Relaxed structures from a DFT study of HNEt2 adsorbed on hydroxylated monoclinic HfO2(-111), with 2.3 terminal OH and 2.3 bridging OH per nm²

They can include metastable forms and reference structures, such as a clean host or a free molecule. Learned potentials proposed many of the starting structures, and made any amorphous part.

A slab (C4H23Hf36NO78), relaxed in r2SCAN+rVV10 with the first 45 atoms held:
142
Lattice="11.8704 0 0 -4.9449 11.0328 0 0 0 32" pbc="T T F"
H 5.751 0.775 5.004
H 0.148 4.439 5
H 6.411 8.122 5.001
O 6.536 0.742 5.556
O 0.933 4.409 5.553
O 7.196 8.091 5.554
H 7.313 2.317 5.789
H 1.708 5.995 5.787
H -3.897 9.674 5.787
O 7.827 3.063 6.194
O 2.221 6.74 6.193
O -3.384 10.418 6.194
O 10.59 0.437 6.717
O 4.985 4.115 6.717
O -0.62 7.793 6.717
O 4.18 0.523 6.891
O -1.425 4.201 6.891
O 4.84 7.878 6.891
O 1.743 1.992 7.309
Hf 9.5 2.307 7.263
O 8.008 5.67 7.308
Hf 3.895 5.984 7.263
O 2.403 9.348 7.307
Hf -1.71 9.662 7.263
Hf 6.26 0.164 7.485
O 8.253 0.694 7.528
Hf 3.756 2.563 7.468
Hf 0.655 3.841 7.484
O 2.648 4.372 7.528
Hf -1.849 6.241 7.467
Hf 6.92 7.519 7.484
O -2.957 8.05 7.527
Hf 4.416 9.918 7.467
Hf 0.508 0.409 7.787
Hf 6.774 4.087 7.787
Hf 1.168 7.764 7.787
O 5.817 2.115 8.188
O 0.213 5.793 8.187
O 6.478 9.47 8.187
O -0.555 2.245 8.378
O 5.71 5.923 8.378
O 0.104 9.6 8.378
O 8.502 3.201 8.729
O 2.897 6.879 8.728
O -2.708 10.556 8.728
O 3.702 2.767 9.434
O -1.905 6.443 9.432
O 4.357 10.125 9.434
O 6.617 0.149 9.79
O 1.006 3.827 9.794
O 7.274 7.505 9.783
O 0.202 0.304 9.945
O 6.471 3.975 9.94
O 0.865 7.653 9.936
Hf 5.494 1.976 10.291
Hf -0.113 5.652 10.293
Hf 6.152 9.334 10.292
Hf 5.997 5.955 10.54
Hf 0.392 9.631 10.545
O 4.228 0.412 10.613
Hf -0.274 2.284 10.594
O -1.383 4.091 10.612
O 4.883 7.766 10.604
O 9.621 1.678 10.694
O 4.021 5.354 10.679
Hf 2.907 7.166 10.749
O -1.582 9.038 10.676
Hf -2.701 10.855 10.748
Hf 8.521 3.496 10.756
Hf 8.36 0.112 10.99
Hf 2.752 3.794 10.982
Hf -2.847 7.48 10.977
O 1.777 1.798 11.348
O 8.037 5.473 11.346
O 2.429 9.139 11.351
O 7.237 1.955 11.516
O 1.626 5.629 11.511
O -3.975 9.313 11.496
O 4.551 2.984 11.843
O -1.048 6.68 11.843
O 5.197 10.341 11.844
O -0.276 2.552 12.62
O 5.986 6.227 12.568
O 0.388 9.896 12.58
O 3.204 7.194 12.92
O -2.395 10.874 12.912
O 8.824 3.546 12.952
O 2.439 3.67 13.076
O -3.176 7.359 13.063
O 3.053 10.99 13.091
Hf 1.46 1.688 13.492
Hf 7.737 5.368 13.486
Hf 2.144 9.022 13.498
O 5.621 1.396 13.821
Hf 7.628 1.939 13.771
Hf 4.499 3.212 13.797
O -0.013 5.076 13.825
Hf 1.985 5.599 13.81
Hf -1.106 6.904 13.8
O 6.267 8.733 13.752
Hf -3.616 9.285 13.801
Hf 5.153 10.552 13.804
O 0.25 0.085 13.996
O 6.504 3.786 13.964
Hf 5.011 7.139 14.041
O 0.91 7.451 14.003
Hf -0.603 10.828 14.028
Hf -1.277 3.487 14.204
O 9.668 1.507 14.282
O 4.068 5.243 14.415
O -1.538 8.936 14.422
O -2.357 5.4 14.533
O 3.274 1.662 14.561
O 3.922 9.002 14.579
O 0.528 2.711 15.08
O 6.693 6.382 15.105
O 1.085 10.046 15.121
H 1.037 3.456 15.492
H 7.209 7.139 15.49
H 1.637 10.721 15.548
O -3.888 8.685 15.735
O 7.511 1.707 15.806
O 1.755 5.015 15.758
H 11.336 0.764 16.217
H 6.694 1.981 16.23
H 2.585 4.98 16.242
H -3.075 8.64 16.246
H 9.055 2.679 16.372
N 9.902 3.245 16.533
H 8.697 4.957 16.613
H -0.666 5.602 16.642
H 9.758 0.555 17.028
C 10.772 0.95 17.13
C 9.447 4.475 17.236
C 10.741 2.431 17.459
H -0.118 2.837 17.463
C -1.286 5.435 17.526
H 11.266 0.414 17.942
H -1.684 6.395 17.861
H 8.962 4.18 18.175
H -0.621 5.062 18.307
H 10.331 2.561 18.469

A slab (C4H23Hf36NO78), relaxed in r2SCAN+rVV10 with the first 45 atoms held:
142
Lattice="11.8704 0 0 -4.9449 11.0328 0 0 0 32" pbc="T T F"
H 5.751 0.775 5.004
H 0.148 4.439 5
H 6.411 8.122 5.001
O 6.536 0.742 5.556
O 0.933 4.409 5.553
O 7.196 8.091 5.554
H 7.313 2.317 5.789
H 1.708 5.995 5.787
H -3.897 9.674 5.787
O 7.827 3.063 6.194
O 2.221 6.74 6.193
O -3.384 10.418 6.194
O 10.59 0.437 6.717
O 4.985 4.115 6.717
O -0.62 7.793 6.717
O 4.18 0.523 6.891
O -1.425 4.201 6.891
O 4.84 7.878 6.891
O 1.743 1.992 7.309
Hf 9.5 2.307 7.263
O 8.008 5.67 7.308
Hf 3.895 5.984 7.263
O 2.403 9.348 7.307
Hf -1.71 9.662 7.263
Hf 6.26 0.164 7.485
O 8.253 0.694 7.528
Hf 3.756 2.563 7.468
Hf 0.655 3.841 7.484
O 2.648 4.372 7.528
Hf -1.849 6.241 7.467
Hf 6.92 7.519 7.484
O -2.957 8.05 7.527
Hf 4.416 9.918 7.467
Hf 0.508 0.409 7.787
Hf 6.774 4.087 7.787
Hf 1.168 7.764 7.787
O 5.817 2.115 8.188
O 0.213 5.793 8.187
O 6.478 9.47 8.187
O -0.555 2.245 8.378
O 5.71 5.923 8.378
O 0.104 9.6 8.378
O 8.502 3.201 8.729
O 2.897 6.879 8.728
O -2.708 10.556 8.728
O 3.697 2.769 9.434
O -1.907 6.452 9.442
O 4.364 10.12 9.434
O 6.613 0.146 9.78
O 1.004 3.832 9.794
O 7.284 7.505 9.8
O 0.207 0.295 9.941
O 6.47 3.98 9.938
O 0.867 7.655 9.942
Hf 5.488 1.977 10.293
Hf -0.134 5.67 10.327
Hf 6.162 9.327 10.297
Hf -0.266 2.279 10.539
Hf 6.001 5.961 10.541
Hf 0.393 9.631 10.543
O 4.223 0.415 10.614
O -1.386 4.087 10.618
O 4.885 7.771 10.609
O 9.626 1.678 10.671
Hf 8.509 3.491 10.749
O 4.018 5.361 10.673
Hf 2.908 7.173 10.747
O -1.581 9.037 10.686
Hf -2.699 10.847 10.751
Hf 8.364 0.117 10.977
Hf 2.752 3.799 10.981
Hf -2.821 7.461 11.027
O 1.772 1.796 11.35
O 2.433 9.152 11.35
O 8.031 5.47 11.364
O 7.229 1.943 11.495
O 1.632 5.632 11.518
O -3.968 9.302 11.524
O 4.546 3.009 11.845
O 5.213 10.356 11.848
O -1.061 6.66 11.896
O -0.274 2.537 12.57
O 5.973 6.222 12.574
O 0.387 9.906 12.57
O 8.789 3.493 12.899
O 3.206 7.209 12.914
O -2.41 10.896 12.917
O 2.419 3.663 13.086
O -3.178 7.336 13.134
O 3.091 11.02 13.078
Hf 1.472 1.685 13.503
Hf 7.721 5.348 13.496
Hf 2.134 9.044 13.493
O 5.593 1.407 13.738
Hf 7.586 1.928 13.792
Hf 4.489 3.218 13.806
O -0.008 5.069 13.804
Hf 1.978 5.618 13.782
O 6.254 8.752 13.761
Hf -3.621 9.293 13.807
Hf 5.154 10.569 13.809
O 0.24 0.101 14.005
Hf -1.27 3.461 14.021
O 6.499 3.775 14.006
Hf -1.132 6.895 13.965
Hf 5.003 7.15 14.038
O 0.913 7.466 13.989
Hf -0.601 10.838 14.022
O 9.662 1.568 14.415
O 4.042 5.252 14.414
O -1.552 8.972 14.42
O 9.486 5.269 14.533
O 3.261 1.673 14.575
O 3.917 9.023 14.576
O 0.417 2.701 15.1
O 6.678 6.387 15.104
O 1.097 10.104 15.08
H 0.931 3.443 15.498
H 7.191 7.148 15.487
H 1.614 10.859 15.474
O 7.308 1.346 15.732
O 7.97 8.687 15.742
O 1.707 5.083 15.762
H 8.117 1.293 16.249
H 2.533 5.027 16.253
H 0.046 6.002 16.29
H 0.538 8.353 16.269
H -3.099 8.653 16.27
N -0.72 6.686 16.352
H -1.399 4.011 16.741
H -2.742 6.138 16.669
C -0.115 7.878 16.994
C -1.794 6.096 17.205
H -0.919 8.591 17.198
C -1.496 4.667 17.611
H 1.475 6.861 18.037
H -1.9 6.709 18.103
H 9.568 4.266 18.227
H -0.559 4.595 18.167
C 0.663 7.557 18.26
H 1.103 8.469 18.668
H 0.04 7.113 19.039

A slab (C4H23Hf36NO78), relaxed in r2SCAN+rVV10 with the first 45 atoms held:
142
Lattice="11.8704 0 0 -4.9449 11.0328 0 0 0 32" pbc="T T F"
H 5.751 0.775 5.004
H 0.148 4.439 5
H 6.411 8.122 5.001
O 6.536 0.742 5.556
O 0.933 4.409 5.553
O 7.196 8.091 5.554
H 7.313 2.317 5.789
H 1.708 5.995 5.787
H -3.897 9.674 5.787
O 7.827 3.063 6.194
O 2.221 6.74 6.193
O -3.384 10.418 6.194
O 10.59 0.437 6.717
O 4.985 4.115 6.717
O -0.62 7.793 6.717
O 4.18 0.523 6.891
O -1.425 4.201 6.891
O 4.84 7.878 6.891
O 1.743 1.992 7.309
Hf 9.5 2.307 7.263
O 8.008 5.67 7.308
Hf 3.895 5.984 7.263
O 2.403 9.348 7.307
Hf -1.71 9.662 7.263
Hf 6.26 0.164 7.485
O 8.253 0.694 7.528
Hf 3.756 2.563 7.468
Hf 0.655 3.841 7.484
O 2.648 4.372 7.528
Hf -1.849 6.241 7.467
Hf 6.92 7.519 7.484
O -2.957 8.05 7.527
Hf 4.416 9.918 7.467
Hf 0.508 0.409 7.787
Hf 6.774 4.087 7.787
Hf 1.168 7.764 7.787
O 5.817 2.115 8.188
O 0.213 5.793 8.187
O 6.478 9.47 8.187
O -0.555 2.245 8.378
O 5.71 5.923 8.378
O 0.104 9.6 8.378
O 8.502 3.201 8.729
O 2.897 6.879 8.728
O -2.708 10.556 8.728
O 3.697 2.768 9.433
O -1.906 6.454 9.443
O 4.364 10.12 9.434
O 6.613 0.146 9.78
O 1.004 3.833 9.793
O 7.284 7.505 9.8
O 0.206 0.295 9.941
O 6.47 3.979 9.938
O 0.866 7.655 9.942
Hf 5.489 1.976 10.293
Hf -0.135 5.671 10.328
Hf 6.161 9.327 10.297
Hf -0.267 2.279 10.539
Hf 6.002 5.961 10.541
Hf 0.393 9.631 10.544
O 4.223 0.415 10.614
O -1.387 4.087 10.616
O 4.884 7.771 10.607
O 9.626 1.678 10.673
O 4.018 5.362 10.674
Hf 2.908 7.176 10.746
O -1.581 9.037 10.688
Hf 8.509 3.491 10.75
Hf -2.7 10.847 10.75
Hf 8.363 0.116 10.979
Hf 2.753 3.797 10.977
Hf -2.82 7.46 11.03
O 1.769 1.796 11.348
O 8.032 5.47 11.363
O 2.432 9.153 11.351
O 7.23 1.943 11.497
O 1.631 5.632 11.517
O -3.968 9.301 11.524
O 4.546 3.009 11.843
O 5.211 10.357 11.848
O -1.062 6.657 11.903
O -0.275 2.542 12.571
O 5.976 6.224 12.57
O 0.388 9.908 12.57
O 8.79 3.496 12.901
O 3.205 7.212 12.91
O -2.413 10.899 12.916
O 2.418 3.661 13.08
O -3.181 7.332 13.136
O 3.09 11.02 13.081
Hf 1.469 1.686 13.503
Hf 7.721 5.35 13.497
Hf 2.128 9.043 13.502
O 5.593 1.406 13.736
Hf 7.587 1.928 13.795
Hf 4.489 3.219 13.804
O -0.007 5.071 13.812
Hf 1.985 5.617 13.765
O 6.252 8.755 13.756
Hf -3.622 9.294 13.805
Hf 5.151 10.569 13.81
O 0.238 0.103 14.004
Hf -1.271 3.461 14.025
O 6.499 3.775 14.007
Hf -1.136 6.887 13.975
Hf 5.003 7.152 14.033
O 0.916 7.464 13.997
Hf -0.604 10.842 14.016
O 9.662 1.57 14.417
O 4.048 5.253 14.398
O -1.556 8.971 14.406
O 9.482 5.269 14.547
O 3.26 1.676 14.573
O 3.915 9.022 14.578
O 0.414 2.704 15.105
O 6.673 6.394 15.1
O 1.082 10.096 15.088
H 0.934 3.443 15.499
H 7.184 7.16 15.479
H 1.598 10.851 15.483
O 7.303 1.34 15.731
O 1.738 5.074 15.746
O 7.967 8.689 15.736
H 0.344 6.257 16.134
H 2.564 5.038 16.237
H 8.106 1.288 16.256
N -0.571 6.68 16.345
H -3.105 8.63 16.268
H -0.219 8.748 16.361
H -1.129 4.707 16.733
H 8.606 6.002 16.727
H 1.888 7.763 17.112
C -0.258 7.937 17.08
C -1.193 5.673 17.241
C -2.632 5.965 17.611
C 1.066 7.874 17.823
H -1.08 8.144 17.769
H -0.582 5.577 18.147
H -2.736 6.904 18.159
H 8.861 5.173 18.262
H 1.233 8.801 18.376
H 1.108 7.045 18.533

A slab (C4H23Hf36NO78), relaxed in r2SCAN+rVV10 with the first 45 atoms held:
142
Lattice="11.8704 0 0 -4.9449 11.0328 0 0 0 32" pbc="T T F"
H 5.751 0.775 5.004
H 0.148 4.439 5
H 6.411 8.122 5.001
O 6.536 0.742 5.556
O 0.933 4.409 5.553
O 7.196 8.091 5.554
H 7.313 2.317 5.789
H 1.708 5.995 5.787
H -3.897 9.674 5.787
O 7.827 3.063 6.194
O 2.221 6.74 6.193
O -3.384 10.418 6.194
O 10.59 0.437 6.717
O 4.985 4.115 6.717
O -0.62 7.793 6.717
O 4.18 0.523 6.891
O -1.425 4.201 6.891
O 4.84 7.878 6.891
O 1.743 1.992 7.309
Hf 9.5 2.307 7.263
O 8.008 5.67 7.308
Hf 3.895 5.984 7.263
O 2.403 9.348 7.307
Hf -1.71 9.662 7.263
Hf 6.26 0.164 7.485
O 8.253 0.694 7.528
Hf 3.756 2.563 7.468
Hf 0.655 3.841 7.484
O 2.648 4.372 7.528
Hf -1.849 6.241 7.467
Hf 6.92 7.519 7.484
O -2.957 8.05 7.527
Hf 4.416 9.918 7.467
Hf 0.508 0.409 7.787
Hf 6.774 4.087 7.787
Hf 1.168 7.764 7.787
O 5.817 2.115 8.188
O 0.213 5.793 8.187
O 6.478 9.47 8.187
O -0.555 2.245 8.378
O 5.71 5.923 8.378
O 0.104 9.6 8.378
O 8.502 3.201 8.729
O 2.897 6.879 8.728
O -2.708 10.556 8.728
O 3.698 2.769 9.437
O -1.907 6.443 9.435
O 4.358 10.119 9.434
O 6.611 0.149 9.787
O 1.009 3.823 9.787
O 7.274 7.502 9.786
O 0.205 0.298 9.938
O 6.471 3.979 9.939
O 0.865 7.655 9.938
Hf 5.488 1.979 10.297
Hf -0.111 5.654 10.297
Hf 6.151 9.33 10.295
Hf -0.267 2.276 10.546
Hf 0.392 9.631 10.544
O 4.224 0.413 10.62
O -1.379 4.091 10.621
Hf 5.999 5.955 10.55
O 4.884 7.768 10.62
O 9.624 1.682 10.676
O 4.024 5.359 10.684
O -1.586 9.035 10.675
Hf 8.512 3.496 10.752
Hf 2.905 7.169 10.755
Hf -2.7 10.847 10.752
Hf 8.36 0.12 10.982
Hf 2.754 3.799 10.992
Hf -2.849 7.472 10.988
O 1.769 1.791 11.357
O 8.038 5.47 11.359
O 2.429 9.148 11.355
O 7.234 1.955 11.503
O 1.634 5.627 11.497
O -3.977 9.301 11.505
O -1.051 6.687 11.849
O 5.213 10.364 11.843
O 4.551 3.004 11.852
O -0.284 2.529 12.578
O 6.003 6.233 12.58
O 0.378 9.886 12.577
O 8.804 3.525 12.925
O 3.193 7.206 12.933
O -2.411 10.867 12.918
O 2.42 3.652 13.088
O -3.176 7.335 13.088
O 3.082 11.023 13.075
Hf 1.467 1.676 13.509
Hf 7.737 5.357 13.514
Hf 2.128 9.036 13.508
O -0.009 5.068 13.742
O 5.599 1.389 13.759
Hf 7.592 1.927 13.803
Hf 4.491 3.205 13.815
Hf 1.992 5.592 13.839
Hf -1.104 6.886 13.812
O 6.257 8.748 13.755
Hf -3.621 9.277 13.808
Hf 5.155 10.575 13.803
O 0.244 0.092 14.013
Hf -1.254 3.468 14.039
O 6.51 3.771 14.016
Hf 5 7.152 14.037
O 0.906 7.448 14.024
Hf -0.602 10.816 14.035
O 9.665 1.569 14.41
O 4.091 5.237 14.355
O -1.547 8.922 14.418
O 3.255 1.644 14.557
O -2.34 5.342 14.579
O 3.921 9.047 14.551
O 0.426 2.721 15.101
O 6.681 6.378 15.114
O 1.078 10.067 15.105
H 0.951 3.471 15.496
H 7.2 7.132 15.503
H 1.596 10.818 15.498
O 7.327 1.335 15.739
O 1.766 4.994 15.737
O 7.966 8.678 15.739
H 8.14 1.281 16.248
H 2.555 4.943 16.331
H -3.104 8.632 16.268
H 3.113 7.339 16.518
H 4.889 7.539 16.724
H 3.647 2.418 16.844
H 5.401 2.746 16.773
H 4.835 5.115 16.771
C 3.925 7.449 17.241
C 4.537 2.628 17.439
N 4.075 5.023 17.444
H 3.771 8.396 17.76
H 4.749 1.751 18.054
C 3.958 6.271 18.192
C 4.333 3.863 18.292
H 3.031 6.23 18.773
H 5.208 4.029 18.942
H 4.784 6.392 18.911
H 3.469 3.732 18.951

A slab (H12Hf36O78), relaxed in r2SCAN+rVV10 with the first 45 atoms held:
126
Lattice="11.8704 0 0 -4.9449 11.0328 0 0 0 28" pbc="T T F"
H 5.751 0.775 5.004
H 0.148 4.439 5
H 6.411 8.122 5.001
O 6.536 0.742 5.556
O 0.933 4.409 5.553
O 7.196 8.091 5.554
H 7.313 2.317 5.789
H 1.708 5.995 5.787
H -3.897 9.674 5.787
O 7.827 3.063 6.194
O 2.221 6.74 6.193
O -3.384 10.418 6.194
O 10.59 0.437 6.717
O 4.985 4.115 6.717
O -0.62 7.793 6.717
O 4.18 0.523 6.891
O -1.425 4.201 6.891
O 4.84 7.878 6.891
O 1.743 1.992 7.309
Hf 9.5 2.307 7.263
O 8.008 5.67 7.308
Hf 3.895 5.984 7.263
O 2.403 9.348 7.307
Hf -1.71 9.662 7.263
Hf 6.26 0.164 7.485
O 8.253 0.694 7.528
Hf 3.756 2.563 7.468
Hf 0.655 3.841 7.484
O 2.648 4.372 7.528
Hf -1.849 6.241 7.467
Hf 6.92 7.519 7.484
O -2.957 8.05 7.527
Hf 4.416 9.918 7.467
Hf 0.508 0.409 7.787
Hf 6.774 4.087 7.787
Hf 1.168 7.764 7.787
O 5.817 2.115 8.188
O 0.213 5.793 8.187
O 6.478 9.47 8.187
O -0.555 2.245 8.378
O 5.71 5.923 8.378
O 0.104 9.6 8.378
O 8.502 3.201 8.729
O 2.897 6.879 8.728
O -2.708 10.556 8.728
O 3.698 2.764 9.434
O -1.906 6.446 9.434
O 4.358 10.126 9.436
O 6.616 0.146 9.789
O 1.008 3.825 9.785
O 7.273 7.504 9.787
O 0.204 0.299 9.939
O 6.471 3.977 9.939
O 0.866 7.655 9.938
Hf 5.494 1.975 10.295
Hf -0.115 5.654 10.296
Hf 6.149 9.334 10.297
Hf -0.268 2.277 10.548
Hf 5.999 5.955 10.547
Hf 0.393 9.631 10.546
O 4.227 0.412 10.62
O -1.382 4.091 10.615
O 4.885 7.767 10.617
O 9.626 1.682 10.685
O 4.022 5.357 10.677
O -1.583 9.037 10.679
Hf 8.51 3.495 10.754
Hf 2.908 7.17 10.75
Hf -2.698 10.85 10.751
Hf 8.36 0.12 10.996
Hf 2.754 3.795 10.983
Hf -2.849 7.474 10.987
O 1.772 1.791 11.355
O 8.037 5.473 11.356
O 2.433 9.146 11.357
O 7.235 1.951 11.507
O 1.631 5.628 11.501
O -3.973 9.308 11.504
O 4.551 3.002 11.842
O -1.053 6.685 11.847
O 5.204 10.357 11.852
O -0.264 2.554 12.574
O 5.988 6.213 12.578
O 0.387 9.889 12.581
O 8.8 3.536 12.928
O 3.2 7.196 12.92
O -2.4 10.88 12.923
O 2.427 3.659 13.08
O -3.176 7.338 13.085
O 3.07 11.007 13.101
Hf 1.47 1.682 13.513
Hf 7.738 5.361 13.515
Hf 2.141 9.026 13.506
O -0.008 5.069 13.74
O 6.262 8.741 13.745
O 5.597 1.394 13.768
Hf 7.608 1.934 13.821
Hf 4.493 3.214 13.8
Hf 1.985 5.602 13.806
Hf -1.109 6.888 13.812
Hf -3.618 9.281 13.809
Hf 5.155 10.564 13.817
O 0.248 0.092 13.998
Hf -1.257 3.465 14.041
O 6.502 3.776 14
Hf 5.01 7.143 14.041
O 0.905 7.449 14.006
Hf -0.599 10.822 14.03
O 9.686 1.549 14.335
O 4.059 5.243 14.408
O -1.539 8.926 14.41
O 3.263 1.668 14.577
O -2.338 5.345 14.575
O 3.925 9.006 14.574
O 0.419 2.711 15.099
O 6.684 6.388 15.105
O 1.091 10.064 15.111
H 0.933 3.459 15.505
H 7.2 7.137 15.506
H 1.643 10.759 15.523
O 1.698 5.013 15.731
O 7.97 8.686 15.732
O 7.443 1.541 15.788
H 6.701 1.844 16.316
H 2.482 4.979 16.285
H -3.117 8.647 16.287
